Relaxed surfaces of Zn3O3H4 (Imm2)

Miller indices refer to the conventional cell with roughly a = 3.2 Å, b = 14.4 Å, c = 4.5 Å. A slab's termination, or an adsorbate's site, needn't be the most stable one. Unless it was free, the lattice is the bulk crystal's, which may come from another functional.

A (010) slab (8 H, 6 O and 6 Zn atoms), relaxed in r2SCAN:
20
Lattice="3.1926 0 0 0 4.6179 0 0 0 27.059" pbc="T T F"
H 0 3.507 6.948
H 1.596 1.683 7.658
Zn 0 4.415 8.193
O 1.596 1.118 8.446
Zn 1.596 2.398 9.987
O 0 3.527 9.976
O 1.596 1.108 11.496
Zn 0 4.44 11.733
H 1.596 1.574 12.357
H 0 3.537 12.988
H 1.596 1.228 14.071
H 0 3.883 14.702
Zn 1.596 2.131 15.326
O 0 3.417 15.563
Zn 0 0.089 17.072
O 1.596 1.218 17.083
O 0 3.427 18.613
Zn 1.596 2.106 18.866
H 0 3.992 19.401
H 1.596 1.198 20.111
